Relaxed surfaces of La5Sr4C18 (P4/mmm)

Miller indices refer to the conventional cell with roughly a = 12.0 Å, c = 6.7 Å. A slab's termination, or an adsorbate's site, needn't be the most stable one. Unless it was free, the lattice is the bulk crystal's, which may come from another functional.

A (110) slab (72 C, 20 La and 16 Sr atoms), relaxed in r2SCAN:
108
Lattice="6.6607 0 0 0 16.9421 0 0 0 29.7837" pbc="T T F"
C 2.697 2.821 7.716
C 3.963 2.821 7.716
C 2.697 14.122 7.716
C 3.963 14.122 7.716
C 2.696 8.471 7.815
C 3.964 8.471 7.815
C 0.634 0 7.904
Sr 3.33 0 7.897
C 6.027 0 7.904
C 0.633 5.638 7.872
Sr 3.33 5.629 7.868
C 6.028 5.638 7.872
C 0.633 11.304 7.872
Sr 3.33 11.313 7.868
C 6.028 11.304 7.872
La 0 2.815 7.99
La 0 14.127 7.99
La 0 8.471 8.051
C 0.642 2.834 10.639
Sr 3.33 2.832 10.646
C 6.019 2.834 10.639
C 0.642 14.108 10.639
Sr 3.33 14.11 10.646
C 6.019 14.108 10.639
La 0 0 10.717
C 2.698 0 10.666
C 3.963 0 10.666
La 0 5.703 10.708
C 2.696 5.683 10.651
C 3.965 5.683 10.651
C 0.659 8.471 10.656
La 3.33 8.471 10.653
C 6.002 8.471 10.656
La 0 11.24 10.708
C 2.696 11.259 10.651
C 3.965 11.259 10.651
La 0 8.471 13.404
C 2.697 8.471 13.435
C 3.964 8.471 13.435
C 0.637 0 13.509
Sr 3.33 0 13.495
C 6.024 0 13.509
La 0 2.823 13.46
C 2.698 2.822 13.467
C 3.963 2.822 13.467
C 0.637 5.641 13.496
Sr 3.33 5.63 13.501
C 6.024 5.641 13.496
C 0.637 11.301 13.496
Sr 3.33 11.313 13.501
C 6.024 11.301 13.496
La 0 14.12 13.46
C 2.698 14.121 13.467
C 3.963 14.121 13.467
C 2.697 0 16.349
C 3.964 0 16.349
C 0.637 2.83 16.288
Sr 3.33 2.842 16.282
C 6.024 2.83 16.288
La 0 5.649 16.323
C 2.698 5.649 16.316
C 3.963 5.649 16.316
C 0.637 8.471 16.275
Sr 3.33 8.471 16.288
C 6.024 8.471 16.275
La 0 11.294 16.323
C 2.698 11.293 16.316
C 3.963 11.293 16.316
C 0.637 14.113 16.288
Sr 3.33 14.101 16.282
C 6.024 14.113 16.288
La 0 0 16.38
C 0.659 0 19.128
La 3.33 0 19.131
C 6.002 0 19.128
La 0 2.768 19.076
C 2.696 2.788 19.132
C 3.965 2.788 19.132
C 0.642 5.637 19.145
Sr 3.33 5.639 19.137
C 6.019 5.637 19.145
La 0 8.471 19.066
C 2.698 8.471 19.118
C 3.963 8.471 19.118
C 0.642 11.305 19.145
Sr 3.33 11.303 19.137
C 6.019 11.305 19.145
La 0 14.174 19.076
C 2.696 14.154 19.132
C 3.965 14.154 19.132
La 0 0 21.733
La 0 5.656 21.794
La 0 11.286 21.794
C 0.633 2.833 21.911
Sr 3.33 2.842 21.916
C 6.028 2.833 21.911
C 0.634 8.471 21.88
Sr 3.33 8.471 21.886
C 6.027 8.471 21.88
C 0.633 14.109 21.911
Sr 3.33 14.1 21.916
C 6.028 14.109 21.911
C 2.696 0 21.969
C 3.964 0 21.969
C 2.697 5.65 22.068
C 3.963 5.65 22.068
C 2.697 11.292 22.068
C 3.963 11.292 22.068

A (001) slab (72 C, 20 La and 16 Sr atoms), relaxed in r2SCAN with the first 54 atoms held:
108
Lattice="11.9799 0 0 0 11.9799 0 0 0 26.9162" pbc="T T F"
C 1.968 1.968 11.167
C 5.99 1.999 11.169
C 10.012 1.968 11.167
C 1.999 5.99 11.169
C 5.99 5.99 11.169
C 9.98 5.99 11.169
C 1.968 10.012 11.167
C 5.99 9.98 11.169
C 10.012 10.012 11.167
La 0 0 11.801
Sr 4.011 0 11.801
Sr 7.969 0 11.801
Sr 0 4.011 11.801
Sr 3.985 3.985 11.801
Sr 7.995 3.985 11.801
Sr 0 7.969 11.801
Sr 3.985 7.995 11.801
Sr 7.995 7.995 11.801
C 1.968 1.968 12.435
C 5.99 1.999 12.434
C 10.012 1.968 12.435
C 1.999 5.99 12.434
C 5.99 5.99 12.434
C 9.98 5.99 12.434
C 1.968 10.012 12.435
C 5.99 9.98 12.434
C 10.012 10.012 12.435
C 0 0 14.481
C 3.997 0 14.495
C 7.982 0 14.495
C 0 3.997 14.495
C 3.987 3.987 14.495
C 7.993 3.987 14.495
C 0 7.982 14.495
C 3.987 7.993 14.495
C 7.993 7.993 14.495
La 1.957 1.957 15.132
La 5.99 2 15.132
La 10.023 1.957 15.132
La 2 5.99 15.132
La 5.99 5.99 15.132
La 9.98 5.99 15.132
La 1.957 10.023 15.132
La 5.99 9.98 15.132
La 10.023 10.023 15.132
C 0 0 15.783
C 3.997 0 15.768
C 7.982 0 15.768
C 0 3.997 15.768
C 3.987 3.987 15.768
C 7.993 3.987 15.768
C 0 7.982 15.768
C 3.987 7.993 15.768
C 7.993 7.993 15.768
C 7.793 0.57 7.986
C 0.228 3.42 7.964
C 7.756 4.579 8.032
C 0.214 7.429 7.972
C 7.771 8.56 7.969
C 0.167 11.472 7.969
C 4.419 0.493 8.564
La 1.962 1.604 8.577
La 10.036 1.952 8.644
La 6.046 2.391 8.579
C 3.588 3.511 8.613
C 4.406 4.49 8.592
La 1.954 5.61 8.576
La 9.987 5.977 8.641
La 6.016 6.4 8.586
C 3.557 7.528 8.615
C 4.384 8.499 8.61
La 1.933 9.636 8.569
La 10.001 9.985 8.645
La 6.031 10.377 8.578
C 3.586 11.506 8.567
C 8.32 3.829 8.896
C 11.719 4.09 8.934
C 8.265 7.88 8.926
C 11.71 8.086 8.951
C 8.266 11.864 8.951
C 11.791 0.025 9.081
C 1.984 1.986 17.784
C 5.993 1.996 17.803
C 9.989 1.99 17.786
C 1.995 5.992 17.803
C 5.99 5.989 17.79
C 9.984 5.988 17.802
C 1.986 9.991 17.788
C 5.989 9.982 17.804
C 9.994 9.992 17.783
La 11.978 -0.001 18.291
Sr 4.008 0.002 18.485
Sr 0.002 4.009 18.485
Sr 3.984 3.985 18.466
Sr 7.988 3.992 18.472
Sr 3.992 7.987 18.472
Sr 7.994 7.994 18.466
Sr 11.977 7.97 18.486
Sr 7.972 11.977 18.485
C 1.925 1.926 19.043
C 10.061 1.919 19.044
C 5.989 5.99 19.048
C 1.921 10.057 19.046
C 10.054 10.054 19.042
C 5.992 1.998 19.062
C 1.998 5.992 19.062
C 9.981 5.986 19.06
C 5.985 9.982 19.062
